Relaxed surfaces of Na14AuCd (P4/mmm)

Miller indices refer to the conventional cell with roughly a = 7.1 Å, c = 10.1 Å. A slab's termination, or an adsorbate's site, needn't be the most stable one. Unless it was free, the lattice is the bulk crystal's, which may come from another functional.

A (312) slab (6 Au, 6 Cd and 84 Na atoms), relaxed in r2SCAN+rVV10 with the first 34 atoms held:
96
Lattice="14.115 0 0 -0.3869 17.3617 0 0 0 26.5261" pbc="T T F"
Na 10.396 5.639 10.894
Na 1.966 8.962 11.521
Na 5.438 0.121 11.738
Na 12.496 0.121 11.738
Na 9.217 0.379 11.656
Na 5.245 8.802 11.738
Na 12.302 8.802 11.738
Na 1.272 17.225 11.82
Na 8.523 8.642 11.956
Na 0.094 11.965 12.582
Na 7.464 3.19 12.65
Na 3.625 3.028 12.766
Au 10.683 3.028 12.766
Cd 3.432 11.709 12.766
Na 10.49 11.709 12.766
Na 13.902 2.867 12.882
Na 6.77 11.453 12.95
Na 12.456 14.777 13.576
Na 5.592 6.193 13.712
Na 1.813 5.935 13.794
Na 8.87 5.935 13.794
Na 1.619 14.616 13.794
Na 8.677 14.616 13.794
Na 12.149 5.678 13.876
Na 4.898 14.456 14.011
Na 10.97 0.418 14.638
Na 3.839 9.004 14.706
Cd 0.193 0.162 14.822
Na 7.251 0.162 14.822
Na 0 8.842 14.822
Au 7.057 8.842 14.822
Na 10.276 8.681 14.937
Na 3.145 17.267 15.005
Na 9.217 3.229 15.632
Na 3.529 10.413 6.676
Na 11.673 14.959 6.925
Na 3.088 6.518 7.349
Na 12.577 5.448 7.591
Na 4.737 14.174 7.573
Na 8.415 14.491 7.658
Na 8.432 5.571 7.763
Na 0.986 14.192 7.999
Na 7.252 0.12 8.345
Na 0.517 8.698 8.284
Na 3.555 0.031 8.568
Na 6.325 8.227 8.552
Na 10.611 8.499 8.629
Cd 10.108 17.221 8.794
Na 13.511 17.003 8.888
Au 3.505 8.871 9.14
Na 5.47 3.38 9.328
Na 12.603 11.986 9.416
Na 1.673 3.052 9.451
Na 8.766 11.471 9.595
Na 8.959 2.866 9.664
Na 5.177 11.403 9.737
Na 1.976 11.495 9.661
Na 12.127 2.743 9.921
Na 3.779 6.131 10.542
Na 10.878 14.612 10.461
Cd 7.128 5.846 10.746
Na 0.06 5.936 10.663
Na 3.028 14.407 10.816
Na 6.854 14.539 10.769
Au -0.111 14.574 10.884
Na 1.859 2.942 15.812
Na 1.884 11.976 15.82
Na 12.475 3.117 15.878
Na 8.545 11.302 15.935
Na 12.268 11.78 15.918
Na 5.113 11.891 15.9
Na 5.555 2.972 16.376
Na 7.383 6.505 16.537
Au 3.396 14.605 16.462
Na 3.732 6.099 16.831
Na 10.644 14.851 16.822
Cd 10.608 6.022 16.867
Na 0.424 14.953 16.891
Na 0.067 5.797 17.231
Na 6.934 14.488 17.168
Na 5.612 9.099 17.641
Na 12.65 0.51 17.918
Na 8.895 0.591 18.039
Na 4.731 16.818 18.05
Na 1.879 0.51 18.109
Na 12.322 8.673 18.059
Na 1.969 9.142 18.063
Au 0.204 2.953 18.192
Na 8.943 8.718 18.54
Cd 7.039 11.667 18.668
Na 8.243 4.377 18.884
Na 3.855 12.947 18.859
Na -0.142 12.069 19.008
Na 11.789 4.067 19.148
Na 10.145 12.155 19.13
Na 2.819 3.759 19.235

A (102) slab (3 Au, 3 Cd and 42 Na atoms), relaxed in r2SCAN+rVV10 with the first 16 atoms held:
48
Lattice="7.1536 0 0 0 17.366 0 0 0 26.3928" pbc="T T F"
Na 1.729 8.602 11.465
Na 5.424 8.602 11.465
Na 0 2.632 12.149
Na 3.577 2.632 12.149
Na 0 11.315 12.149
Cd 3.577 11.315 12.149
Na 1.729 14.029 12.834
Na 5.424 14.029 12.834
Na 1.729 5.752 13.425
Na 5.424 5.752 13.425
Au 0 8.369 14.177
Na 3.577 8.369 14.177
Na 0 17.052 14.177
Na 3.577 17.052 14.177
Na 1.729 10.985 14.928
Na 5.424 10.985 14.928
Na 0 0.267 7.229
Na 1.689 14.685 7.678
Na 5.465 14.685 7.678
Na 0 8.501 8.131
Cd 3.577 17.328 8.182
Na 3.577 8.66 8.276
Na 1.863 2.671 8.85
Na 5.291 2.671 8.85
Na 1.714 11.641 9.335
Na 5.439 11.641 9.335
Na 0 5.579 10.085
Na 3.577 5.68 10.154
Au 0 14.092 10.241
Na 3.577 14.172 10.274
Na 1.623 16.857 10.666
Na 5.531 16.857 10.666
Na 1.792 2.692 15.391
Na 5.361 2.692 15.391
Na 0 5.335 16.161
Cd 3.577 5.416 16.216
Na 0 14.101 16.232
Na 3.577 14.12 16.203
Na 1.708 8.103 16.887
Na 5.445 8.103 16.887
Na 1.651 17.287 17.526
Na 5.502 17.287 17.526
Au 0 2.666 17.757
Na 3.577 11.105 18.144
Na 3.577 2.557 18.245
Na 0 11.196 18.271
Na 1.706 5.071 18.939
Na 5.448 5.071 18.939

A (201) slab (4 Au, 4 Cd and 56 Na atoms), relaxed in r2SCAN+rVV10 with the first 24 atoms held:
64
Lattice="7.1536 0 0 0 20.9456 0 0 0 27.3593" pbc="T T F"
Na 0 8.03 11.545
Na 3.577 8.03 11.545
Na 0 18.502 11.545
Na 3.577 18.502 11.545
Na 1.729 15.262 12.208
Na 5.424 15.262 12.208
Na 1.729 4.749 12.318
Na 5.424 4.749 12.318
Au 0 2.182 13.226
Na 3.577 2.182 13.226
Na 0 12.655 13.226
Cd 3.577 12.655 13.226
Na 1.729 20.562 14.133
Na 5.424 20.562 14.133
Na 1.729 10.049 14.244
Na 5.424 10.049 14.244
Na 0 6.808 14.907
Na 3.577 6.808 14.907
Na 0 17.281 14.907
Na 3.577 17.281 14.907
Na 1.729 3.567 15.569
Na 5.424 3.567 15.569
Na 1.729 14 15.68
Na 5.424 14 15.68
Na 1.857 2.227 7.485
Na 5.296 2.227 7.485
Na 1.648 12.831 7.638
Na 5.506 12.831 7.638
Na 0 9.301 8.102
Na 3.577 9.486 8.133
Na 0 19.835 8.145
Na 3.577 19.773 8.223
Na 1.857 5.966 8.786
Na 5.296 5.966 8.786
Na 1.658 16.319 8.861
Na 5.496 16.319 8.861
Cd 3.577 3.384 9.976
Na 0 3.288 10.126
Na 3.577 13.786 10.115
Au 0 13.861 10.057
Na 1.704 11.254 10.751
Na 5.45 11.254 10.751
Na 1.759 0.723 10.879
Na 5.394 0.723 10.879
Au 0 11.478 16.354
Na 3.577 11.489 16.428
Na 0 0.949 16.518
Cd 3.577 0.886 16.606
Na 1.606 8.949 17.361
Na 5.548 8.949 17.361
Na 1.747 19.148 17.57
Na 5.406 19.148 17.57
Na 0 5.64 18.287
Na 0 15.835 18.389
Na 3.577 15.798 18.371
Na 3.577 6.231 18.839
Na 1.781 2.369 18.999
Na 5.372 2.369 18.999
Na 1.651 12.203 18.955
Na 5.502 12.203 18.955
Au 0 20.916 19.236
Cd 3.577 9.556 19.669
Na 3.577 20.516 19.998
Na 0 8.961 20.464

A (311) slab (5 Au, 5 Cd and 70 Na atoms), relaxed in r2SCAN+rVV10 with the first 28 atoms held:
80
Lattice="12.168 0 0 0.4488 18.7764 0 0 0 25.7917" pbc="T T F"
Na 6.084 2.725 11.26
Na 12.168 2.725 11.26
Na 6.308 12.114 11.26
Na 12.392 12.114 11.26
Na 10.904 6.21 11.695
Na 5.47 5.909 11.819
Na 5.114 15.732 11.768
Na 11.709 15.253 11.965
Au 3.981 0.05 12.363
Na 10.065 0.05 12.363
Na 4.206 9.438 12.363
Cd 10.29 9.438 12.363
Na 8.87 3.623 12.761
Na 2.942 12.968 12.906
Na 3.298 3.145 12.958
Na 9.675 12.666 13.031
Na 2.103 6.763 13.465
Na 8.187 6.763 13.465
Na 2.327 16.151 13.465
Na 8.411 16.151 13.465
Na 6.698 0.86 13.9
Na 1.264 0.558 14.024
Na 0.908 10.381 13.972
Na 7.503 9.903 14.169
Cd 6.084 4.088 14.568
Na 12.168 4.088 14.568
Na 6.308 13.476 14.568
Au 12.392 13.476 14.568
Na 10.94 8.682 7.619
Na 1.521 16.699 7.703
Na 7.828 6.929 7.762
Na 0.218 1.666 7.948
Na 6.616 10.676 7.88
Cd 6.483 1.056 8.381
Na 5.889 4.321 8.439
Na 12.011 13.784 8.361
Na 4.99 14.099 8.404
Na 10.71 5.248 8.592
Au 12.395 10.914 8.649
Na 10.019 17.899 8.734
Na 4.767 17.453 8.757
Na 4.329 8.023 8.982
Na 2.993 11.552 9.304
Na 8.985 2.607 9.399
Na 3.425 1.699 9.738
Na 9.646 11.203 9.657
Na 2.166 5.2 9.887
Na 8.444 14.758 9.939
Cd 2.396 14.83 10.215
Au 8.14 5.356 10.396
Na 0.838 8.751 10.537
Na 7.83 8.391 10.625
Na 1.844 18.035 10.807
Na 7.159 18.19 10.959
Na 5.147 16.935 14.994
Na 11.062 7.466 15.063
Na 11.681 16.432 15.246
Na 5.416 7.362 15.302
Na 3.955 1.276 15.629
Na 10.158 10.485 15.736
Na 10.061 1.317 15.812
Na 4.07 10.951 15.835
Na 8.796 5.019 16.239
Au 8.31 8.009 16.232
Na 2.566 14.439 16.308
Na 9.82 13.892 16.398
Cd 2.307 17.56 16.446
Na 3.431 4.646 16.483
Na 1.919 8.189 17.016
Na 8.226 17.382 16.983
Na 0.614 11.938 17.21
Na 6.641 2.476 17.364
Na 7.164 10.389 17.626
Na 1.035 1.508 17.718
Na 6.036 14.344 17.83
Na 12.052 5.092 17.921
Na 6.62 6.652 18.269
Na 10.215 8.267 18.436
Na 4.545 17.824 18.526
Na 12.429 16.568 18.565

A (214) slab (6 Au, 6 Cd and 84 Na atoms), relaxed in r2SCAN+rVV10 with the first 41 atoms held:
96
Lattice="15.9958 0 0 6.3983 16.1444 0 0 0 28.6607" pbc="T T F"
Na 5.519 3.966 12.067
Na 13.57 4.049 12.131
Na 6.398 0.803 12.286
Cd 14.396 0.803 12.286
Na 9.598 8.875 12.286
Na 17.595 8.875 12.286
Na 5.625 13.701 12.441
Na 13.676 13.785 12.506
Na 2.426 5.192 13.01
Na 10.476 5.275 13.074
Au 3.199 2.071 13.262
Na 11.197 2.071 13.262
Na 6.398 10.143 13.262
Na 14.396 10.143 13.262
Na 18.316 15.011 13.449
Na 10.371 15.095 13.513
Na 15.117 6.501 14.017
Na 7.172 6.585 14.082
Cd 7.998 3.339 14.237
Na 15.996 3.339 14.237
Na 11.197 11.411 14.237
Na 19.195 11.411 14.237
Na 8.824 0.093 14.392
Na 0.879 0.176 14.456
Na 12.023 7.727 14.961
Na 4.078 7.811 15.025
Na 4.799 4.607 15.212
Au 12.797 4.607 15.212
Na 7.998 12.679 15.212
Na 15.996 12.679 15.212
Na 5.519 1.402 15.399
Na 13.57 1.486 15.463
Na 8.719 9.037 15.968
Na 16.769 9.121 16.032
Na 9.598 5.875 16.187
Cd 17.595 5.875 16.187
Na 12.797 13.947 16.187
Na 20.795 13.947 16.187
Na 2.426 2.629 16.342
Na 10.476 2.712 16.407
Na 5.625 10.263 16.911
Na 6.055 14.353 7.258
Na 2.187 1.146 7.51
Na 9.792 2.152 7.529
Na 9.272 13.387 8.345
Na 6.348 3.477 8.439
Na 16.826 14.754 8.653
Na 14.683 2.054 8.894
Na 13.95 12.709 9.099
Na 3.085 4.754 9.234
Na 13.691 16.087 9.23
Na 11.566 4.813 9.335
Na 7.484 10.087 9.467
Au 6.539 12.883 9.75
Na 20.094 14.682 9.916
Na 8.194 6.227 10.246
Na 11.737 1.155 10.326
Na 15.862 6.081 10.259
Na 20.125 11.189 10.286
Na 3.969 1.262 10.404
Na 11.518 11.053 10.523
Cd 11.282 14.301 10.549
Na 7.548 15.537 10.531
Na 8.793 2.669 11.021
Na 4.857 7.519 11.128
Na 12.769 7.669 11.235
Na 17.017 2.618 11.28
Na 16.829 12.76 11.475
Au 15.855 15.753 11.484
Na 8.747 12.521 11.702
Au 6.304 6.993 16.909
Na 13.6 10.41 16.894
Na 7.146 3.936 17.324
Na 15.035 4.081 17.278
Na 14.335 7.287 17.321
Na 9.578 15.234 17.335
Na 17.617 15.336 17.301
Na 18.285 11.789 17.996
Na 7.834 0.378 18.082
Na 15.777 0.555 18.125
Cd 11.029 8.37 18.102
Na 19.066 8.473 18.215
Na 10.618 11.58 18.207
Na 4.125 5.358 18.377
Na 11.917 5.275 18.53
Au 16.048 9.693 18.677
Na 6.772 13.129 18.983
Na 8.18 6.535 19.121
Na 15.094 12.555 19.064
Na 7.886 9.769 19.466
Na 16.664 6.778 19.554
Cd 4.743 10.802 19.838
Na 13.603 9.182 20.143
Na 5.198 7.828 20.852
Na 17.741 10.09 21.038
Na 10.523 7.974 21.185
